Relaxed structures: RhPd3As8

In RhPd3As8, one Pd atom in 6 was replaced by In, Pt or Au. All runs used one cell of 24 atoms, in which the atoms and the lattice relaxed.

RhPd3As8 (R-3), relaxed in HSE06:
{"group": "R-3", "cell": {"a": 8.426, "c": 10.39}, "sites": [["As", "6c", 0, 0, 0.3836], ["As", "18f", 0.0115, 0.2508, 0.8733], ["Pd", "9e", 0, 0.5, 0], ["Rh", "3a", 0, 0, 0]]}

In substituting for Pd in RhPd3As8 (R-3), 1 in 6, relaxed in r2SCAN:
24
Lattice="4.3187 7.4445 -0.0196 4.2759 -7.4198 0.0004 4.3201 2.4992 -7.0217" pbc="T T T"
As 8.609 0.039 -6.512
As 5.548 4.241 -5.829
As 5.277 0.629 -5.689
As 10.812 2.597 -5.705
As 6.268 -2.561 -4.941
As 7.658 6.856 -4.863
As 7.491 3.195 -4.847
As 8.61 0.196 -4.098
Rh 4.298 -2.46 -3.511
Pd 2.16 1.25 -3.511
Pd 6.457 1.262 -3.52
In 4.319 4.972 -3.521
As 4.305 2.328 -2.943
As 5.256 -4.332 -2.177
As 5.423 -0.671 -2.193
As 6.647 5.085 -2.1
As 7.638 1.895 -1.352
As 2.102 -0.073 -1.336
As 7.367 -1.717 -1.212
As 4.306 2.484 -0.529
Pd 2.138 -3.71 0
Rh 0 0 0
Pd 4.297 0.012 -0.01
Pd 2.159 3.722 -0.01

In substituting for Pd in RhPd3As8 (R-3), 1 in 6, relaxed in PBEsol:
24
Lattice="4.2974 7.3923 -0.0246 4.2439 -7.3614 0.0003 4.2995 2.4862 -6.9648" pbc="T T T"
As 8.559 0.046 -6.485
As 5.515 4.222 -5.792
As 10.75 2.568 -5.671
As 5.261 0.635 -5.648
As 6.225 -2.524 -4.901
As 7.467 3.165 -4.804
As 7.608 6.808 -4.825
As 8.559 0.207 -4.055
Rh 4.272 -2.438 -3.482
Pd 2.15 1.243 -3.482
Pd 6.42 1.259 -3.495
In 4.298 4.939 -3.495
As 4.281 2.31 -2.934
As 5.233 -4.291 -2.164
As 5.374 -0.648 -2.185
As 6.616 5.041 -2.089
As 2.091 -0.051 -1.318
As 7.58 1.882 -1.341
As 7.326 -1.705 -1.197
As 4.282 2.471 -0.505
Pd 2.122 -3.681 0
Rh 0 0 0
Pd 4.271 0.015 -0.012
Pd 2.149 3.696 -0.012

In substituting for Pd in RhPd3As8 (R-3), 1 in 6, relaxed in HSE06:
24
Lattice="4.3051 7.4056 -0.0256 4.2506 -7.3741 0.0017 4.3066 2.492 -6.9752" pbc="T T T"
As 8.573 0.05 -6.485
As 5.535 4.224 -5.798
As 5.261 0.633 -5.653
As 10.769 2.581 -5.676
As 6.234 -2.54 -4.911
As 7.474 3.177 -4.813
As 7.631 6.825 -4.836
As 8.575 0.211 -4.071
Rh 4.279 -2.441 -3.487
Pd 2.153 1.246 -3.488
Pd 6.431 1.262 -3.5
In 4.306 4.949 -3.5
As 4.287 2.313 -2.928
As 5.232 -4.302 -2.163
As 5.389 -0.654 -2.186
As 6.628 5.063 -2.088
As 2.094 -0.057 -1.323
As 7.601 1.89 -1.346
As 7.327 -1.701 -1.201
As 4.289 2.473 -0.514
Pd 2.125 -3.687 0.001
Rh 0 0 0
Pd 4.278 0.016 -0.012
Pd 2.153 3.703 -0.013

Pt substituting for Pd in RhPd3As8 (R-3), 1 in 6, relaxed in r2SCAN:
24
Lattice="4.2497 7.3396 -0.0062 4.2343 -7.3307 -0.0001 4.2497 2.4524 -6.9643" pbc="T T T"
As 8.486 0.011 -6.438
As 5.206 0.611 -5.64
As 10.656 2.548 -5.65
As 5.369 4.211 -5.636
As 6.326 -2.53 -4.798
As 7.374 3.146 -4.81
As 7.535 6.741 -4.812
As 8.493 0.007 -4.02
Rh 4.242 -2.439 -3.482
Pd 2.125 1.226 -3.482
Pd 6.367 1.231 -3.485
Pt 4.25 4.896 -3.485
As 4.24 2.454 -2.951
As 5.199 -4.28 -2.159
As 5.36 -0.685 -2.161
As 6.407 4.992 -2.173
As 7.364 -1.75 -1.335
As 2.077 -0.087 -1.321
As 7.528 1.85 -1.33
As 4.248 2.451 -0.532
Pd 2.117 -3.665 0
Rh 0 0 0
Pd 4.242 0.004 -0.003
Pd 2.125 3.67 -0.003

Pt substituting for Pd in RhPd3As8 (R-3), 1 in 6, relaxed in PBEsol:
24
Lattice="4.2217 7.2924 -0.0061 4.2071 -7.284 -0.0001 4.2219 2.4364 -6.9056" pbc="T T T"
As 8.431 0.011 -6.401
As 5.186 0.611 -5.598
As 10.584 2.518 -5.607
As 5.326 4.192 -5.599
As 6.283 -2.5 -4.756
As 7.336 3.116 -4.763
As 7.471 6.693 -4.765
As 8.438 0.012 -3.97
Rh 4.215 -2.424 -3.453
Pd 2.111 1.218 -3.453
Pd 6.325 1.222 -3.456
Pt 4.222 4.864 -3.456
As 4.213 2.433 -2.941
As 6.368 4.945 -2.156
As 5.18 -4.248 -2.146
As 5.315 -0.671 -2.148
As 7.325 -1.747 -1.313
As 2.067 -0.073 -1.305
As 7.465 1.834 -1.313
As 4.22 2.434 -0.511
Pd 2.104 -3.642 0
Rh 0 0 0
Pd 4.214 0.004 -0.003
Pd 2.111 3.646 -0.003

Pt substituting for Pd in RhPd3As8 (R-3), 1 in 6, relaxed in HSE06:
24
Lattice="4.2258 7.297 -0.0067 4.2098 -7.2877 0 4.2259 2.4386 -6.9243" pbc="T T T"
As 8.437 0.011 -6.407
As 5.181 0.61 -5.609
As 10.595 2.529 -5.618
As 5.336 4.191 -5.607
As 6.289 -2.509 -4.77
As 7.336 3.125 -4.782
As 7.487 6.7 -4.784
As 8.445 0.01 -3.991
Rh 4.218 -2.425 -3.462
Pd 2.113 1.219 -3.462
Pd 6.331 1.224 -3.466
Pt 4.226 4.868 -3.466
As 4.216 2.438 -2.94
As 6.372 4.957 -2.161
As 5.175 -4.252 -2.147
As 5.326 -0.677 -2.149
As 7.326 -1.743 -1.324
As 2.066 -0.081 -1.313
As 7.48 1.838 -1.322
As 4.224 2.437 -0.524
Pd 2.105 -3.644 0
Rh 0 0 0
Pd 4.218 0.005 -0.003
Pd 2.113 3.648 -0.003

Au substituting for Pd in RhPd3As8 (R-3), 1 in 6, relaxed in r2SCAN:
24
Lattice="4.2533 7.3633 0.0005 4.2517 -7.3623 0 4.2523 2.4545 -6.9814" pbc="T T T"
As 8.505 0.001 -6.46
As 5.214 0.605 -5.654
As 10.673 2.537 -5.655
As 5.407 4.199 -5.698
As 6.291 -2.553 -4.85
As 7.393 3.146 -4.814
As 7.544 6.76 -4.818
As 8.506 0.055 -4.042
Rh 4.252 -2.454 -3.491
Pd 2.126 1.227 -3.491
Pd 6.379 1.228 -3.49
Au 4.253 4.909 -3.49
As 4.252 2.4 -2.938
As 5.213 -4.304 -2.163
As 5.365 -0.69 -2.167
As 6.466 5.008 -2.13
As 7.35 -1.744 -1.283
As 2.084 -0.082 -1.326
As 7.543 1.85 -1.327
As 4.252 2.455 -0.521
Pd 2.126 -3.681 0
Rh 0 0 0
Pd 4.252 0 0
Pd 2.127 3.682 0

Au substituting for Pd in RhPd3As8 (R-3), 1 in 6, relaxed in PBEsol:
24
Lattice="4.2272 7.3136 -0.0011 4.222 -7.3106 -0.0002 4.2266 2.4393 -6.926" pbc="T T T"
As 8.45 0.003 -6.428
As 5.366 4.18 -5.66
As 5.195 0.608 -5.614
As 10.603 2.507 -5.618
As 6.249 -2.521 -4.81
As 7.359 3.116 -4.771
As 7.485 6.711 -4.777
As 8.451 0.061 -3.998
Rh 4.224 -2.436 -3.463
Pd 2.113 1.22 -3.463
Pd 6.338 1.221 -3.464
Au 4.227 4.876 -3.464
As 4.225 2.381 -2.929
As 5.191 -4.269 -2.15
As 5.317 -0.674 -2.156
As 6.427 4.963 -2.118
As 7.31 -1.737 -1.267
As 2.073 -0.065 -1.31
As 7.481 1.834 -1.313
As 4.225 2.439 -0.499
Pd 2.111 -3.655 0
Rh 0 0 0
Pd 4.225 0.001 -0.001
Pd 2.114 3.657 -0.001

Au substituting for Pd in RhPd3As8 (R-3), 1 in 6, relaxed in HSE06:
24
Lattice="4.2312 7.3213 -0.001 4.2261 -7.3183 0.0001 4.2303 2.4419 -6.9394" pbc="T T T"
As 8.458 0.004 -6.431
As 5.377 4.179 -5.667
As 5.191 0.606 -5.621
As 10.614 2.519 -5.624
As 6.255 -2.533 -4.821
As 7.358 3.125 -4.784
As 7.501 6.722 -4.79
As 8.459 0.06 -4.015
Rh 4.228 -2.438 -3.47
Pd 2.115 1.221 -3.47
Pd 6.344 1.222 -3.47
Au 4.231 4.882 -3.47
As 4.228 2.385 -2.925
As 5.186 -4.277 -2.151
As 5.329 -0.681 -2.156
As 6.432 4.977 -2.119
As 7.31 -1.735 -1.274
As 2.074 -0.074 -1.316
As 7.496 1.839 -1.319
As 4.229 2.441 -0.51
Pd 2.113 -3.659 0
Rh 0 0 0
Pd 4.229 0.001 0
Pd 2.116 3.661 -0.001
